Relaxed structures from a DFT study of these cases:
- an O vacancy with added NH near the interface of amorphous Al2O3 on amorphous InGaZnO4
- an O vacancy near the interface of amorphous Al2O3 on amorphous InGaZnO4

They can include metastable forms and reference structures, such as a clean host or a free molecule. Learned potentials proposed many of the starting structures, and made any amorphous part.

A periodic cell (Al52Ga20HIn20NO157Zn20), relaxed in r2SCAN:
271
Lattice="11 0 0 0 11 0 0 0 25.6374" pbc="T T T"
O 7.486 9.536 0.237
Ga 8.284 3.795 0.325
O 0.053 10.197 0.447
In 2.599 3.9 0.496
O 5.735 7.162 0.608
Zn 6.949 0.315 0.696
Zn 3.571 0.522 0.685
In 9.354 9.141 1.038
O 5.882 3.252 1.139
Ga 5.698 5.292 1.066
In 3.634 7.517 1.054
O 1.449 7.703 1.08
O 9.071 5.32 1.17
O 3.841 5.37 1.301
In 0.013 6.25 1.532
O 3.332 9.78 1.54
O 9.035 2.675 1.604
Zn 1.422 9.597 1.621
O 3.248 2.206 1.666
Zn 10.884 3.096 1.685
O 0.496 1.26 1.83
O 1.06 4.518 2.175
O 5.754 0.317 2.325
Ga 5.671 2.148 2.545
O 8.774 10.689 2.462
O 9.573 7.599 2.654
O 6.385 5.58 2.864
Ga 10.405 0.365 2.997
Zn 8.414 5.85 3.01
O 4.297 7.702 3.078
Ga 2.801 2.033 3.423
O 0.416 9.778 3.447
In 4.257 9.894 3.442
Zn 8.784 2.861 3.522
O 0.96 6.739 3.666
O 7.069 2.113 3.793
O 4.545 2.743 3.915
Zn 4.981 4.731 3.991
Ga 1.37 4.891 4.013
Ga 10.69 8.106 4.034
In 7.373 10.946 4.109
O 2.927 0.381 4.151
Zn 2.826 7.162 4.217
O 9.338 4.534 4.259
In 6.025 7.353 4.313
O 1.62 3.027 4.371
O 6.01 9.417 4.431
O 10.071 1.474 4.463
O 3.193 5.248 4.586
O 7.911 6.892 5.037
Zn 1.596 10.236 4.992
O 2.925 8.844 5.108
Ga 5.712 2.435 5.478
O 6.167 4.25 5.537
O 8.748 10.033 5.46
Zn 0.094 2.963 5.647
O 10.674 8.167 5.836
O 6.613 0.919 5.94
O 0.846 4.93 5.902
In 8.273 4.979 5.979
O 5.055 6.85 6.135
In 9.744 0.547 6.438
In 2.788 4.053 6.399
O 4.141 2.337 6.59
In 8.655 8.24 6.624
O 0.817 10.769 6.703
Zn 0.28 6.539 6.767
In 3.844 8.304 6.922
O 9.7 2.636 7.007
Zn 2.718 0.945 7.095
O 1.474 2.538 7.165
O 4.127 10.41 7.289
Zn 5.641 5.41 7.373
O 9.4 6.297 7.398
O 1.738 7.685 7.61
In 6.338 10.828 7.652
O 7.409 4.434 7.806
O 7.024 8.821 7.811
Ga 0.791 9.298 7.851
O 3.995 4.521 8.034
O 8.431 0.409 8.115
In 8.073 2.544 8.492
Ga 4.41 2.719 8.547
O 6.067 1.87 8.642
O 10.102 9.044 8.612
In 0.238 3.042 8.804
Zn 8.519 5.508 9.038
O 4.171 8.341 9.035
O 3.308 1.181 9.118
Ga 3.854 10.238 9.196
O 5.917 6.125 9.267
O 1.929 9.777 9.318
O 10.936 1.12 9.559
O 9.419 3.792 9.627
Zn 2.25 7.636 9.581
In 6.278 8.159 9.662
O 5.672 10.395 9.799
O 1.714 3.893 9.979
In 9.351 10.902 9.951
Zn 1.629 0.506 10.14
Ga 9.983 7.893 10.125
O 8.315 7.064 10.223
Ga 4.689 5.286 10.334
O 4.552 3.418 10.369
O 0.492 6.927 10.366
Zn 6.101 1.256 10.552
O 8.056 1.471 10.572
O 3.2 6.422 10.755
Ga 2.891 2.992 11.167
O 9.769 9.364 11.289
In 1.252 5.342 11.569
O 2.182 1.399 11.714
In 9.175 2.823 11.69
O 3.372 9.367 11.831
O 5.437 5.93 12.008
Zn 7.521 6.263 11.958
Ga 4.221 7.512 11.976
O 5.888 8.493 11.95
O 10.946 3.705 12.148
O 5.226 1.221 12.241
O 8.129 4.518 12.38
Zn 4.996 10.329 12.39
O 2.863 4.236 12.496
O 10.145 1.119 12.784
Ga 0.967 1.292 13.082
Ga 9.8 8.909 13.081
O 8.299 7.733 13.191
Ga 2.283 9.125 13.33
Zn 4.358 4.891 13.429
O 0.554 8.257 13.411
O 3.262 7.351 13.508
Ga 5.938 2.035 13.693
O 0.638 5.578 13.652
O 7.795 2.186 13.783
Ga 6.696 8.434 13.759
Al 0.009 3.982 13.897
O 1.52 10.761 13.934
O 5.881 3.84 14.002
Al 7.764 4.061 14.047
O 6.26 10.191 14.059
O 1.03 2.619 14.329
Al 0.668 6.962 14.646
O 9.487 9.913 14.563
In 9.307 1.04 14.78
O 9.481 3.866 14.821
O 7.472 5.577 15.024
O 3.104 9.23 15.108
O 5.743 7.611 15.208
O 4.143 5.692 15.341
Al 3.66 7.508 15.323
O 5.331 1.445 15.382
O 10.216 7.222 15.593
Al 1.944 10.436 15.678
Al 6.2 10.924 15.67
Al 5.842 5.679 15.826
O 1.99 6.761 15.751
O 3.078 3.395 15.857
Al 8.656 6.47 16.043
Al 9.83 8.965 16.031
Al 1.392 2.522 16.102
Al 2.493 5.048 16.116
O 7.847 0.268 16.23
O 2.243 1.004 16.321
O 8.198 8.229 16.348
O 10.533 1.868 16.379
Al 4.599 2.742 16.43
O 0.707 4.255 16.376
O 0.449 9.673 16.39
Al 9.845 3.555 16.663
O 5.755 4.085 16.772
O 5.533 9.751 16.789
Al 6.52 8.217 16.924
O 8.084 2.769 17.205
O 8.921 5.116 17.186
O 3.976 7.676 17.282
O 6.65 6.392 17.355
Al 7.294 4.274 17.615
O 2.718 10.161 17.7
Al 7.927 1.123 17.781
Al 4.194 9.321 17.847
O 4.296 1.915 17.946
O 2.603 5.219 17.884
O 1.526 2.531 18.128
Al 0.97 9.581 18.107
Al 2.631 1.042 18.174
Al 2.755 6.891 18.331
O 10.281 3.467 18.525
Al 1.125 4.32 18.484
O 1.375 7.936 18.537
O 6.498 0.523 18.646
O 10.191 9.089 18.601
O 6.766 8.501 18.703
O 9.346 0.81 18.786
Al 10.904 1.794 18.782
O 0.09 5.742 18.818
O 0.865 0.188 18.898
Al 7.207 6.78 19.127
Al 9.454 5.026 19.2
Al 10.693 7.421 19.246
O 7.471 4.709 19.318
O 8.938 6.813 19.335
Al 5.125 1.488 19.485
O 4.568 9.339 19.625
Al 9.512 10.301 19.706
Al 6.398 9.963 19.783
O 3.339 0.859 19.914
O 3.465 6.77 19.948
O 1.809 4.282 20.306
O 5.954 6.372 20.322
O 6.014 2.774 20.453
O 8.001 10.203 20.518
O 0.445 1.883 20.566
Al 4.87 7.758 20.731
Al 0.994 0.158 20.784
Al 6.158 4.604 20.758
O 5.569 0.33 20.887
O 9.791 4.689 20.933
O 2.073 9.71 20.851
Al 2.948 5.462 20.998
O 0.134 7.44 20.965
Al 3.764 10.436 20.978
O 10.461 10.341 21.153
O 6.236 8.762 21.447
Al 1.302 3.056 21.482
O 4.364 4.533 21.555
Al 6.602 1.643 21.834
Al 0.084 5.769 21.765
Al 1.679 8.138 21.765
O 3.653 8.278 21.997
O 1.869 6.277 22.149
Al 7.59 9.65 22.136
O 8.282 2.342 22.262
O 7.214 4.846 22.263
Al 8.873 4.168 22.355
O 2.678 2.468 22.504
O 1.075 0.319 22.605
O 0.481 4.051 22.664
O 3.864 10.95 22.793
Al 4.143 3.389 22.891
O 6.949 0.097 23.014
O 9.064 9.17 23.013
Al 10.672 10.191 22.966
O 5.622 2.439 23.114
O 9.832 5.981 23.074
O 0.725 8.621 23.344
Al 2.483 0.887 23.359
O 5.066 6.356 23.466
Al 4.191 7.813 23.585
Al 6.634 5.765 23.664
Al 9.288 7.541 23.681
Al 5.338 10.792 23.761
Al 8.766 1.807 23.893
O 7.569 7.224 24.093
O 10.085 0.684 24.209
O 9.332 3.624 24.209
Al 0.072 4.248 24.338
O 5.314 9.082 24.252
O 4.073 3.505 24.664
O 2.888 7.71 24.705
Al 1.091 7.518 24.85
O 2.118 0.725 25.038
Al 5.718 2.638 24.99
O 6.759 4.674 25.099
O 0.919 5.605 25.12
O 5.193 0.823 25.213
O 7.511 1.988 25.156
Al 6.571 8.24 25.179
O 0.677 2.933 25.413
N 10.084 7.606 25.353
Al 0.424 0.91 25.6
H 9.538 6.766 25.604

A periodic cell (Al52Ga20HIn20NO157Zn20), relaxed in r2SCAN:
271
Lattice="11 0 0 0 11 0 0 0 25.6374" pbc="T T T"
O 7.542 9.482 0.232
Ga 8.205 3.643 0.27
O 0.38 9.967 0.252
In 2.599 3.951 0.467
H 8.557 6.084 0.455
Zn 6.901 0.217 0.675
Zn 3.562 0.559 0.676
O 5.739 7.168 0.659
O 8.804 5.354 1.048
In 9.428 9.058 1.018
Ga 5.702 5.289 1.096
In 3.627 7.53 1.082
O 5.913 3.215 1.16
In 0.054 6.232 1.164
O 1.513 7.768 1.226
O 3.856 5.377 1.322
O 3.104 2.235 1.637
O 9.096 2.799 1.631
Zn 0.013 2.92 1.635
O 3.401 9.848 1.597
O 0.411 1.013 1.756
Zn 1.516 9.667 1.863
O 0.851 4.545 2.209
O 5.837 0.298 2.358
O 8.829 10.57 2.45
Ga 5.827 2.126 2.585
O 9.622 7.491 2.639
O 6.412 5.553 2.886
Ga 10.387 0.295 3.086
Zn 8.44 5.916 3.13
O 4.33 7.708 3.101
Ga 2.854 2.047 3.434
Zn 8.869 2.89 3.542
O 0.421 9.736 3.516
In 4.3 9.898 3.497
O 7.19 2.079 3.824
O 1.071 6.747 3.775
O 4.614 2.693 3.889
Zn 5.003 4.706 4.006
Ga 1.324 4.9 3.993
Ga 10.744 8.002 4.017
O 2.92 0.38 4.146
In 7.411 10.916 4.129
O 1.619 3.023 4.334
O 9.352 4.568 4.29
Zn 2.896 7.136 4.274
In 6.024 7.336 4.34
O 10.103 1.463 4.486
O 6.049 9.399 4.473
O 3.209 5.191 4.574
Zn 1.628 10.213 5.041
O 7.907 6.877 5.065
O 2.985 8.856 5.135
Ga 5.707 2.416 5.521
O 8.776 10.057 5.497
O 6.183 4.218 5.556
Zn 0.129 2.945 5.658
O 10.659 8.137 5.824
O 6.583 0.885 5.939
O 0.845 4.902 5.915
In 8.291 4.957 6.023
O 5.036 6.821 6.149
In 2.79 4.056 6.391
In 9.765 0.555 6.499
O 4.128 2.329 6.589
In 8.674 8.242 6.641
O 0.827 10.756 6.728
Zn 0.287 6.526 6.758
O 9.694 2.653 7.012
In 3.86 8.296 6.958
Zn 2.725 0.93 7.112
O 1.482 2.525 7.17
O 4.133 10.4 7.324
Zn 5.642 5.396 7.393
O 9.408 6.286 7.419
O 1.744 7.675 7.617
In 6.338 10.822 7.672
O 7.409 4.433 7.841
O 7.022 8.811 7.81
Ga 0.793 9.283 7.875
O 3.987 4.509 8.041
O 8.423 0.416 8.152
In 8.073 2.55 8.53
O 6.058 1.876 8.642
Ga 4.396 2.714 8.561
O 10.097 9.036 8.609
In 0.238 3.054 8.797
O 3.308 1.173 9.121
Zn 8.533 5.511 9.063
O 4.178 8.329 9.066
Ga 3.856 10.222 9.233
O 5.91 6.12 9.276
O 1.928 9.762 9.335
O 10.928 1.11 9.502
Zn 2.237 7.609 9.591
O 9.438 3.804 9.653
In 6.292 8.152 9.67
O 5.681 10.395 9.818
O 1.689 3.894 10.002
In 9.34 10.937 10.011
Zn 1.619 0.515 10.103
Ga 9.977 7.901 10.132
O 8.306 7.074 10.234
Ga 4.679 5.283 10.338
O 4.533 3.416 10.385
O 0.474 6.917 10.371
Zn 6.091 1.272 10.555
O 8.045 1.518 10.587
O 3.187 6.404 10.763
Ga 2.874 2.998 11.189
O 9.755 9.37 11.296
In 1.2 5.321 11.595
O 2.166 1.39 11.685
In 9.187 2.849 11.729
O 3.385 9.364 11.803
O 5.428 5.927 12.014
Zn 7.52 6.285 11.975
Ga 4.22 7.507 11.963
O 5.896 8.482 11.953
O 5.201 1.223 12.233
O 10.959 3.67 12.257
O 8.117 4.539 12.384
Zn 5.003 10.326 12.376
O 2.834 4.227 12.531
O 10.11 1.051 12.733
Ga 0.929 1.262 13.026
Ga 9.8 8.947 13.1
O 8.306 7.756 13.21
Ga 2.292 9.124 13.305
Zn 4.349 4.89 13.425
O 0.549 8.282 13.4
O 3.256 7.364 13.496
O 0.588 5.617 13.632
Ga 5.928 2.036 13.675
O 7.784 2.182 13.74
Ga 6.696 8.444 13.76
O 1.534 10.753 13.895
O 5.874 3.84 14.008
Al 0.069 3.996 14.05
Al 7.75 4.063 14.043
O 6.255 10.198 14.05
O 0.987 2.505 14.329
Al 0.655 6.992 14.635
O 9.497 9.942 14.594
In 9.312 1.073 14.769
O 9.438 3.799 14.826
O 7.474 5.588 15.019
O 3.131 9.247 15.089
O 5.743 7.616 15.209
O 4.133 5.707 15.329
Al 3.654 7.521 15.312
O 5.321 1.455 15.364
O 10.216 7.247 15.602
Al 1.96 10.449 15.634
O 1.983 6.789 15.732
Al 6.189 10.935 15.656
O 3.08 3.412 15.818
Al 5.835 5.699 15.81
Al 8.651 6.5 16.033
Al 1.417 2.527 16.072
O 0.672 4.273 16.066
Al 2.459 5.061 16.071
Al 9.842 8.985 16.065
O 7.831 0.316 16.206
O 2.26 1.006 16.301
O 8.194 8.254 16.346
Al 4.603 2.769 16.399
O 0.485 9.674 16.362
O 10.539 1.876 16.463
Al 9.826 3.579 16.65
O 5.752 4.11 16.76
O 5.537 9.757 16.783
Al 6.521 8.227 16.921
O 8.079 2.811 17.224
O 8.933 5.15 17.175
O 3.969 7.672 17.282
O 6.656 6.399 17.351
Al 7.288 4.326 17.607
O 2.742 10.174 17.695
Al 7.903 1.155 17.761
O 2.529 5.219 17.844
Al 4.2 9.317 17.84
O 4.304 1.948 17.918
Al 2.644 1.065 18.137
O 1.546 2.591 18.05
Al 0.999 9.595 18.074
Al 2.741 6.884 18.325
O 10.323 3.522 18.482
O 10.191 9.105 18.54
O 6.49 0.538 18.633
Al 10.888 1.798 18.625
Al 1.158 4.316 18.627
O 1.382 7.959 18.554
O 9.325 0.819 18.747
O 6.75 8.51 18.701
O 0.874 0.217 18.822
O 0.123 5.76 18.868
Al 7.21 6.796 19.132
Al 9.464 5.056 19.195
O 7.474 4.748 19.315
O 8.948 6.844 19.315
Al 10.701 7.448 19.262
Al 5.126 1.521 19.459
O 4.559 9.351 19.627
Al 9.485 10.308 19.647
Al 6.388 9.976 19.782
O 3.347 0.901 19.878
O 3.464 6.747 19.938
O 1.87 4.257 20.337
O 5.956 6.397 20.334
O 0.443 1.928 20.434
O 5.999 2.808 20.439
O 7.998 10.177 20.502
Al 0.973 0.213 20.712
Al 4.849 7.769 20.736
Al 6.164 4.63 20.765
O 2.069 9.772 20.837
O 5.578 0.359 20.868
O 9.782 4.715 20.922
Al 3.758 10.481 20.934
Al 2.949 5.483 21.049
O 0.112 7.488 20.992
O 10.447 10.377 21.08
Al 1.288 3.011 21.469
O 6.206 8.781 21.457
O 4.386 4.583 21.615
Al 6.61 1.661 21.8
Al 0.055 5.797 21.802
Al 1.664 8.188 21.771
O 3.613 8.25 21.999
Al 7.606 9.61 22.128
O 8.277 2.344 22.236
O 1.825 6.284 22.152
O 7.193 4.856 22.28
Al 8.888 4.214 22.382
O 1.006 0.491 22.524
O 2.699 2.476 22.475
O 0.42 3.972 22.639
O 3.874 10.941 22.744
Al 4.153 3.378 22.891
Al 10.618 10.239 22.872
O 6.998 0.102 22.999
O 9.064 9.064 22.986
O 5.617 2.399 23.107
O 9.77 5.932 23.07
Al 2.482 0.876 23.287
O 0.793 8.884 23.27
O 5.023 6.441 23.591
Al 4.131 7.904 23.627
Al 6.572 5.754 23.683
Al 5.355 10.822 23.725
Al 8.72 1.703 23.842
Al 9.309 7.46 23.804
O 10.011 0.522 24.181
O 9.303 3.544 24.213
O 7.588 7.131 24.222
O 5.354 9.117 24.24
Al 0.097 3.942 24.336
O 4.073 3.475 24.664
O 2.83 8.034 24.77
O 2.188 0.618 24.956
Al 5.704 2.633 24.991
Al 1.042 8.413 25.034
O 6.676 4.592 25.063
O 5.205 0.812 25.213
O 7.511 1.929 25.16
O 1.043 5.121 25.22
Al 6.557 8.223 25.189
O 0.561 2.582 25.349
N 10.28 7.617 25.341
Al 0.476 0.759 25.508

A periodic cell (Al52Ga20HIn20NO157Zn20), relaxed in r2SCAN:
271
Lattice="11 0 0 0 11 0 0 0 25.6374" pbc="T T T"
O 7.533 9.515 0.211
O 0.29 9.89 0.212
Ga 8.336 3.792 0.324
In 2.61 3.932 0.526
Zn 6.936 0.275 0.66
Zn 3.555 0.534 0.677
O 5.729 7.201 0.653
In 9.374 9.037 1.046
Ga 5.708 5.315 1.087
O 9.1 5.333 1.117
In 3.607 7.533 1.062
O 5.843 3.23 1.169
O 1.434 7.73 1.171
O 3.855 5.399 1.331
In 0.129 6.115 1.438
O 9.079 2.668 1.614
Zn 10.989 2.847 1.636
O 3.362 9.803 1.58
O 0.411 0.924 1.739
O 3.092 2.182 1.66
Zn 1.468 9.664 1.819
O 5.837 0.288 2.343
O 1.007 4.35 2.266
O 8.817 10.55 2.474
Ga 5.835 2.118 2.574
O 9.643 7.52 2.619
O 6.424 5.553 2.871
Zn 8.475 5.814 2.969
Ga 10.384 0.258 3.102
O 4.321 7.684 3.089
Ga 2.881 2.004 3.459
Zn 8.885 2.863 3.527
O 0.435 9.703 3.516
In 4.301 9.86 3.469
O 1.024 6.651 3.665
O 7.193 2.067 3.825
O 4.628 2.675 3.896
Zn 5.014 4.687 3.993
Ga 1.376 4.814 4.046
Ga 10.742 7.98 4.022
In 7.403 10.9 4.133
O 2.944 0.329 4.152
Zn 2.869 7.101 4.232
O 9.37 4.544 4.27
In 6.051 7.312 4.319
O 10.132 1.444 4.489
O 1.71 2.958 4.465
O 6.045 9.377 4.457
O 3.225 5.185 4.588
Zn 1.637 10.182 5.046
O 7.934 6.883 5.055
O 2.956 8.79 5.128
Ga 5.731 2.401 5.517
O 6.193 4.208 5.54
O 8.793 10.034 5.488
Zn 0.15 2.904 5.702
O 10.69 8.1 5.819
O 6.609 0.872 5.948
O 0.867 4.884 5.933
In 8.296 4.97 5.983
O 5.072 6.807 6.142
In 2.813 4.014 6.41
In 9.773 0.525 6.506
O 4.157 2.302 6.602
In 8.688 8.221 6.634
O 0.84 10.735 6.731
Zn 0.299 6.501 6.791
In 3.872 8.265 6.944
O 9.72 2.612 7.032
Zn 2.742 0.91 7.124
O 1.505 2.506 7.223
O 4.141 10.372 7.314
Zn 5.662 5.38 7.387
O 9.419 6.273 7.419
O 1.754 7.655 7.627
In 6.351 10.804 7.677
O 7.431 4.417 7.811
O 7.039 8.796 7.808
Ga 0.811 9.268 7.885
O 4.014 4.492 8.048
O 8.435 0.397 8.163
In 8.085 2.539 8.524
Ga 4.415 2.695 8.574
O 10.111 9.02 8.607
O 6.076 1.861 8.653
In 0.245 3.035 8.83
O 3.335 1.147 9.131
Zn 8.529 5.5 9.053
O 4.195 8.305 9.057
Ga 3.872 10.196 9.227
O 5.935 6.096 9.279
O 1.946 9.745 9.341
O 10.948 1.092 9.533
Zn 2.249 7.592 9.593
O 9.437 3.795 9.657
In 6.305 8.134 9.665
O 5.696 10.374 9.814
O 1.698 3.895 10.017
In 9.349 10.933 10.025
Zn 1.647 0.496 10.118
Ga 9.984 7.892 10.132
O 8.314 7.063 10.234
Ga 4.692 5.274 10.341
O 4.54 3.407 10.396
O 0.482 6.911 10.376
Zn 6.104 1.249 10.561
O 8.052 1.511 10.593
O 3.199 6.396 10.767
Ga 2.882 3 11.203
O 9.755 9.358 11.299
In 1.202 5.319 11.603
O 2.172 1.393 11.696
In 9.179 2.85 11.737
O 3.386 9.364 11.805
O 5.432 5.924 12.02
Zn 7.522 6.285 11.977
Ga 4.223 7.504 11.968
O 5.897 8.479 11.961
O 5.207 1.216 12.236
O 10.952 3.674 12.262
O 8.109 4.539 12.39
Zn 5.002 10.321 12.386
O 2.833 4.227 12.545
O 10.106 1.052 12.737
Ga 0.925 1.27 13.027
Ga 9.796 8.946 13.105
O 8.304 7.752 13.219
Ga 2.29 9.13 13.306
Zn 4.349 4.894 13.431
O 0.547 8.289 13.404
O 3.253 7.37 13.499
O 0.584 5.624 13.635
Ga 5.926 2.035 13.679
O 7.782 2.185 13.749
Ga 6.693 8.443 13.767
O 1.53 10.76 13.896
O 5.867 3.838 14.015
Al 0.059 4.004 14.055
Al 7.741 4.066 14.05
O 6.254 10.199 14.058
O 0.974 2.511 14.333
Al 0.65 6.999 14.637
O 9.485 9.943 14.597
In 9.311 1.075 14.773
O 9.429 3.818 14.832
O 7.46 5.593 15.026
O 3.124 9.255 15.093
O 5.734 7.62 15.216
O 4.123 5.712 15.333
Al 3.646 7.527 15.314
O 5.314 1.458 15.37
O 10.211 7.256 15.604
Al 1.951 10.458 15.636
O 1.976 6.797 15.738
Al 6.186 10.94 15.663
O 3.069 3.419 15.822
Al 5.823 5.706 15.82
Al 8.648 6.504 16.026
Al 1.403 2.538 16.075
O 0.663 4.284 16.066
Al 2.448 5.067 16.075
Al 9.83 8.992 16.072
O 7.827 0.324 16.213
O 2.246 1.017 16.304
O 8.183 8.253 16.35
Al 4.593 2.776 16.401
O 0.473 9.687 16.361
O 10.527 1.89 16.465
Al 9.812 3.592 16.654
O 5.74 4.116 16.768
O 5.529 9.763 16.786
Al 6.509 8.229 16.925
O 8.068 2.83 17.225
O 8.922 5.167 17.184
O 3.954 7.681 17.283
O 6.635 6.402 17.365
Al 7.274 4.345 17.616
O 2.726 10.186 17.694
Al 7.893 1.175 17.761
O 2.513 5.23 17.849
Al 4.183 9.328 17.833
O 4.287 1.961 17.923
Al 2.628 1.079 18.139
O 1.533 2.606 18.055
Al 0.983 9.611 18.073
Al 2.721 6.897 18.322
O 10.311 3.537 18.486
O 10.171 9.119 18.533
O 6.472 0.562 18.624
Al 10.879 1.816 18.636
Al 1.145 4.329 18.636
O 1.364 7.974 18.555
O 9.316 0.843 18.747
O 6.738 8.518 18.703
O 0.863 0.234 18.823
O 0.108 5.774 18.876
Al 7.195 6.805 19.142
Al 9.452 5.065 19.208
O 7.463 4.76 19.328
O 8.933 6.853 19.337
Al 10.684 7.463 19.263
Al 5.112 1.544 19.463
O 4.539 9.37 19.617
Al 9.472 10.329 19.642
Al 6.367 9.997 19.762
O 3.319 0.922 19.885
O 3.448 6.762 19.933
O 5.94 6.411 20.346
O 0.442 1.951 20.448
O 1.851 4.278 20.351
O 5.985 2.825 20.453
O 7.976 10.217 20.483
Al 0.976 0.234 20.709
Al 4.83 7.79 20.725
Al 6.144 4.645 20.783
O 2.063 9.784 20.848
O 5.554 0.379 20.86
O 9.785 4.699 20.931
Al 3.752 10.506 20.934
O 0.097 7.502 20.992
Al 2.938 5.504 21.054
O 10.446 10.402 21.064
O 6.183 8.807 21.437
Al 1.277 3.037 21.492
O 4.364 4.595 21.623
Al 6.588 1.684 21.826
Al 0.048 5.804 21.803
Al 1.649 8.201 21.772
O 3.604 8.247 22.003
Al 7.555 9.668 22.104
O 1.813 6.308 22.157
O 8.262 2.366 22.265
O 7.173 4.871 22.301
Al 8.869 4.236 22.391
O 0.996 0.5 22.529
O 2.682 2.495 22.511
O 0.443 4.023 22.677
O 3.856 10.96 22.744
Al 4.137 3.408 22.923
O 9.036 9.154 22.926
Al 10.604 10.274 22.857
O 6.939 0.121 22.995
O 9.726 5.982 23.029
O 5.609 2.443 23.127
Al 2.465 0.884 23.304
O 0.738 8.87 23.271
O 4.984 6.404 23.628
Al 9.223 7.541 23.64
Al 4.111 7.881 23.63
Al 6.564 5.777 23.709
Al 5.32 10.823 23.74
Al 8.726 1.767 23.884
O 7.526 7.229 24.102
O 9.998 0.549 24.183
O 9.327 3.58 24.22
O 5.305 9.12 24.247
Al 0.121 3.954 24.381
O 4.072 3.497 24.696
O 2.792 8.004 24.755
O 2.159 0.553 24.964
Al 5.715 2.641 25.02
Al 1.003 8.335 25.016
O 6.748 4.668 25.133
O 5.189 0.821 25.217
O 7.505 1.975 25.176
Al 6.541 8.254 25.18
O 1 5.143 25.323
N 10.147 7.616 25.251
O 0.576 2.561 25.356
Al 0.445 0.718 25.495
H 9.734 6.705 25.491
